Relaxed surfaces of La2SiBeO6 (Fm-3m)

Miller indices refer to the conventional cell with roughly a = 7.4 Å. A slab's termination, or an adsorbate's site, needn't be the most stable one. Unless it was free, the lattice is the bulk crystal's, which may come from another functional.

A (210) slab (7 Be, 14 La, 42 O and 7 Si atoms), relaxed in r2SCAN with the first 26 atoms held:
70
Lattice="7.4116 0 0 -3.7058 8.2864 0 0 0 27.2409" pbc="T T F"
O 3.706 7.48 11.918
Be 0 3.315 11.963
O 1.903 3.315 11.963
Si 3.706 3.315 11.963
O 5.509 3.315 11.963
O 0 7.435 12.008
La 1.853 0.829 12.792
La 5.559 0.829 12.792
O 3.706 4.927 12.769
O 0 5.017 12.814
O 3.706 2.508 13.576
O -1.803 6.629 13.62
Si 0 6.629 13.62
O 1.803 6.629 13.62
Be 3.706 6.629 13.62
O 0 2.464 13.665
La -1.853 4.143 14.449
La 1.853 4.143 14.449
O 0 8.242 14.427
O 0 0.045 14.471
O 0 5.823 15.233
Si 0 1.657 15.278
O 1.803 1.657 15.278
Be 3.706 1.657 15.278
O 5.609 1.657 15.278
O 3.706 5.778 15.323
O -0.044 3.555 7.691
O 0.057 6.383 7.946
La 2.154 7.182 7.855
O 2.566 4.959 8.15
Si -0.454 4.941 8.404
O -0.044 0.834 8.636
O -2.064 4.831 8.589
O 3.627 1.331 8.685
La 1.712 2.741 8.972
Be 3.856 5.114 9.005
La 5.537 2.388 9.404
O 3.805 6.672 9.559
O 0.066 4.659 10.006
Be 3.257 0.699 10.073
Si 0.064 0.068 10.185
O 1.975 8.184 10.184
O 1.821 0.112 10.339
O 3.672 4.118 10.358
O -0.052 1.728 11.035
O 3.741 1.709 11.213
La -1.845 5.896 11.173
La 1.891 5.866 11.206
O -0.036 3.262 16.028
La -1.891 7.392 16.035
La 1.845 7.363 16.068
O 3.758 3.244 16.206
O 0.034 0.854 16.883
O 1.885 4.86 16.902
Si 3.641 4.903 17.056
O -1.975 5.074 17.057
O 3.64 0.313 17.235
Be 0.448 4.273 17.168
O 3.607 6.586 17.682
La 5.581 2.583 17.837
Be 3.556 8.144 18.235
La 1.994 2.231 18.269
O 0.079 3.641 18.556
O 3.75 4.138 18.604
O 5.77 0.141 18.652
Si 4.16 0.031 18.836
O 1.139 0.013 19.091
O -0.057 6.875 19.295
La -2.154 6.076 19.386
O 3.75 1.417 19.55

A (210) slab (7 Be, 14 La, 42 O and 7 Si atoms), relaxed in r2SCAN with the first 30 atoms held:
70
Lattice="7.4116 0 0 -3.7058 8.2864 0 0 0 26.4795" pbc="T T F"
O 3.706 0.851 11.135
O 0 0.806 11.224
O -1.803 4.972 11.179
Si 0 4.972 11.179
O 1.803 4.972 11.179
Be 3.706 4.972 11.179
La 1.853 2.486 12.008
La 5.559 2.486 12.008
O 0 6.584 11.986
O 3.706 6.674 12.03
Si 0 0 12.837
O 1.803 0 12.837
Be 3.706 0 12.837
O 5.609 0 12.837
O 0 4.166 12.792
O 3.706 4.121 12.881
O 0 1.612 13.643
O 3.706 1.702 13.688
La -1.853 5.8 13.665
La 1.853 5.8 13.665
O 3.706 7.48 14.449
Be 0 3.315 14.494
O 1.903 3.315 14.494
Si 3.706 3.315 14.494
O 5.509 3.315 14.494
O 0 7.435 14.539
La 1.853 0.829 15.323
La 5.559 0.829 15.323
O 3.706 4.927 15.3
O 0 5.017 15.345
O -2.225 6.192 7.531
O 2.225 6.192 7.531
O 0 2.747 7.792
O 3.706 2.671 8.008
Si 3.706 6.605 8.036
Be 0 6.845 8.267
Be 0 1.44 8.514
O 3.706 8.195 8.497
La 1.825 3.928 8.637
La 5.586 3.928 8.637
O 0 8.265 8.663
Si 3.706 1.631 9.353
O 0 5.825 9.404
O 1.974 1.616 9.551
O 5.438 1.616 9.551
O 3.706 5.893 9.57
La -1.885 7.592 10.303
La 1.885 7.592 10.303
O 0 3.466 10.431
O 3.706 3.339 10.467
Be 3.706 6.41 16.031
Si 0 6.495 16.047
O 3.706 2.464 16.109
O 0 2.435 16.206
O -1.729 6.728 16.185
O 1.729 6.728 16.185
O 0 0.138 17.113
La 1.917 4.122 17.191
La 5.495 4.122 17.191
O 3.706 0.345 17.449
Be 3.706 1.915 17.669
Si 0 1.88 17.817
O 3.706 5.991 17.782
O 0 6.092 17.783
O 1.541 1.521 18.329
O 5.87 1.521 18.329
O 3.706 3.256 18.419
O 0 3.47 18.424
La -1.902 7.523 18.399
La 1.902 7.523 18.399

A (111) slab (6 Be, 12 La, 36 O and 6 Si atoms), relaxed in r2SCAN with the first 22 atoms held:
60
Lattice="5.2408 0 0 0 9.0773 0 0 0 28.4772" pbc="T T F"
Be 2.62 1.513 12.099
Be 0 6.052 12.099
La 0 0 13.169
O 1.275 2.29 13.198
O 3.966 2.29 13.198
O 0 4.498 13.198
La 2.62 4.539 13.169
O 1.346 6.828 13.198
O 3.895 6.828 13.198
O 2.62 9.036 13.198
Si 0 3.026 14.239
Si 2.62 7.564 14.239
La 2.62 1.513 15.308
O 0 1.554 15.279
O 1.275 3.762 15.279
O 3.966 3.762 15.279
La 0 6.052 15.308
O 2.62 6.092 15.279
O 1.346 8.3 15.279
O 3.895 8.3 15.279
Be 0 0 16.378
Be 2.62 4.539 16.378
Be 0 3.054 8.541
O 1.311 3.774 8.822
O 3.93 3.774 8.822
O 0 1.561 8.872
La 2.62 1.333 8.963
O 2.62 5.966 8.962
La 0 6.225 8.951
O 1.252 8.409 9.002
O 3.989 8.409 9.002
Si 2.62 4.521 9.827
Si 0 0.037 9.923
O 2.62 3.068 10.904
O 1.268 0.798 11.006
O 3.973 0.798 11.006
O 1.315 5.244 10.98
O 3.926 5.244 10.98
La 2.62 7.513 10.956
O 0 7.596 11.037
La 0 3.066 11.148
La 0 2.986 17.33
O 0 7.533 17.441
O 1.315 0.808 17.497
O 3.926 0.808 17.497
O 1.268 5.253 17.471
O 3.973 5.253 17.471
La 2.62 7.616 17.522
O 2.62 2.984 17.574
Si 0 6.015 18.554
Si 2.62 1.531 18.65
O 2.62 0.086 19.515
La 2.62 4.719 19.514
O 1.252 6.72 19.475
O 3.989 6.72 19.475
La 0 8.904 19.526
O 0 4.491 19.605
O 1.311 2.277 19.655
O 3.93 2.277 19.655
Be 0 2.998 19.936

A (211) slab (7 Be, 14 La, 42 O and 7 Si atoms), relaxed in r2SCAN with the first 26 atoms held:
70
Lattice="5.2408 0 0 0 12.8372 0 0 0 26.271" pbc="T T F"
Be 2.62 2.14 11.623
La 2.62 5.349 11.623
Si 2.62 8.558 11.623
O 0 11.796 11.582
La 2.62 11.767 11.623
O 0 5.32 11.664
O 1.275 3.238 12.4
O 3.966 3.238 12.4
O 1.346 9.599 12.359
O 3.895 9.599 12.359
La 0 1.07 13.136
Si 0 4.279 13.136
La 0 7.488 13.136
O 2.62 7.517 13.095
Be 0 10.698 13.136
O 2.62 1.041 13.176
O 1.275 5.32 13.872
O 3.966 5.32 13.872
O 1.346 11.796 13.912
O 3.895 11.796 13.912
Si 2.62 0 14.648
O 0 3.238 14.607
La 2.62 3.209 14.648
Be 2.62 6.419 14.648
La 2.62 9.628 14.648
O 0 9.599 14.689
O 3.305 3.19 7.691
O 2.123 9.756 7.784
La 2.137 7.697 8.339
La 2.722 1.022 8.601
O 1.298 4.978 8.608
O 5.01 7.742 8.604
O 0.11 1.134 8.705
Si 2.722 4.27 8.701
Be 2.479 10.713 8.927
O 3.772 5.416 9.271
O 3.936 11.806 9.304
O 1.329 11.793 9.408
Be 4.584 6.751 9.699
Si 0.044 0.009 10.027
La 0.036 3.226 10.086
O 2.578 3.271 10.083
La 5.19 9.661 10.089
O 2.688 9.657 10.197
O 3.967 1.069 10.788
O 1.444 7.573 10.813
O 1.327 1.064 10.86
O 3.912 7.522 10.921
O 1.329 1.036 15.35
O 3.914 7.494 15.411
O 3.797 0.986 15.458
O 1.274 7.489 15.483
O 2.553 11.739 16.074
O 2.663 5.288 16.188
La 5.204 5.332 16.185
Si 5.197 8.55 16.244
La 0.05 11.734 16.182
Be 0.657 1.807 16.572
O 3.912 9.603 16.863
O 1.469 3.142 17
O 1.305 9.589 16.967
Be 2.762 10.682 17.345
Si 2.518 4.289 17.57
O 5.13 7.425 17.566
O 0.231 0.816 17.667
O 3.942 3.58 17.663
La 2.518 7.536 17.67
La 3.104 0.861 17.932
O 3.118 11.639 18.488
O 1.936 5.368 18.58

A (331) slab (12 Be, 24 La, 72 O and 12 Si atoms), relaxed in r2SCAN with the first 42 atoms held:
120
Lattice="10.4815 0 0 2.6204 11.422 0 0 0 25.842" pbc="T T F"
Si 5.241 8.416 11.221
Si 10.482 8.416 11.221
La 2.62 6.613 11.646
La 7.861 6.613 11.646
O 5.241 6.661 11.634
O 10.482 6.661 11.634
O 1.275 0.91 11.68
O 3.966 0.91 11.68
O 6.516 0.91 11.68
O 9.207 0.91 11.68
Be 5.241 4.809 12.071
Be 10.482 4.809 12.071
La 2.62 3.006 12.496
O 5.241 2.957 12.507
La 7.861 3.006 12.496
O 10.482 2.957 12.507
O 3.966 8.709 12.461
O 6.516 8.709 12.461
O 9.207 8.709 12.461
O 11.756 8.709 12.461
Si 5.241 1.202 12.921
Si 10.482 1.202 12.921
La 5.241 10.821 13.346
La 10.482 10.821 13.346
O 2.62 10.87 13.335
O 7.861 10.87 13.335
O 1.346 5.118 13.381
O 3.895 5.118 13.381
O 6.586 5.118 13.381
O 9.136 5.118 13.381
Be 2.62 9.017 13.771
Be 7.861 9.017 13.771
O 1.275 1.495 14.162
O 3.966 1.495 14.162
O 6.516 1.495 14.162
O 9.207 1.495 14.162
O 2.62 7.165 14.208
La 5.241 7.214 14.196
O 7.861 7.165 14.208
La 10.482 7.214 14.196
Si 2.62 5.41 14.621
Si 7.861 5.41 14.621
O 3.944 10.086 6.816
O 11.718 10.95 6.813
Si 2.595 10.549 7.553
O 7.885 8.928 7.936
La 10.096 9.944 8.091
La 5.69 9.864 8.235
O 9.144 3.896 8.444
O 6.553 3.991 8.398
O 3.86 4.123 8.426
O 1.338 3.963 8.453
O 12.542 9.215 8.458
O 0.382 0.173 8.781
La 10.422 5.747 8.98
Be 7.894 7.761 9.018
Be 2.754 7.984 9.008
La 5.287 5.816 9.106
O 7.844 6.123 9.077
O 3.88 0.31 9.172
O 6.724 0.29 9.239
O 2.085 6.693 9.277
La 5.263 2.371 9.367
Si 2.601 4.017 9.53
Si 7.849 4.188 9.469
La 10.459 2.398 9.684
O 9.399 8.071 9.888
O 4.053 8.168 9.855
O 2.667 2.401 10.024
O 6.582 8.142 9.999
O 7.82 2.493 10.077
Be 3.036 0.909 10.383
Be 7.48 1.008 10.414
O 10.793 9.905 10.57
O 1.339 4.493 10.809
O 3.794 4.626 10.766
O 6.551 4.587 10.807
O 9.087 4.575 10.821
O 5.262 10.109 10.795
La 7.84 10.301 10.849
La 2.712 10.35 10.874
La 5.149 3.477 14.968
La 10.502 3.525 14.993
O 2.599 3.718 15.046
O 11.792 9.239 15.035
O 6.522 9.333 15.033
O 9.256 9.252 15.021
O 4.067 9.201 15.076
O 7.55 3.922 15.272
Be 8.242 1.396 15.428
Be 2.205 1.496 15.458
O 2.573 0.003 15.818
O 11.76 5.685 15.843
O 10.523 11.334 15.765
O 3.808 5.659 15.987
O 8.944 5.756 15.954
La 5.263 0.006 16.157
Si 5.26 9.809 16.312
Si 10.494 9.638 16.373
La 10.459 0.034 16.475
O 8.999 2.114 16.603
O 5.776 7.134 16.565
O 1.361 2.095 16.67
La 2.574 8.011 16.735
Be 5.107 5.843 16.834
Be 10.449 6.066 16.824
O 10.499 7.703 16.765
La 7.92 8.079 16.862
O 4.858 2.231 17.061
O 5.801 4.611 17.384
O 4.001 9.703 17.416
O 11.79 9.836 17.444
O 6.523 9.864 17.389
O 9.199 9.93 17.398
La 2.171 3.962 17.607
La 8.247 3.883 17.751
O 10.458 4.898 17.906
Si 5.266 3.278 18.289
O 6.624 2.876 19.028
O 3.917 3.74 19.026
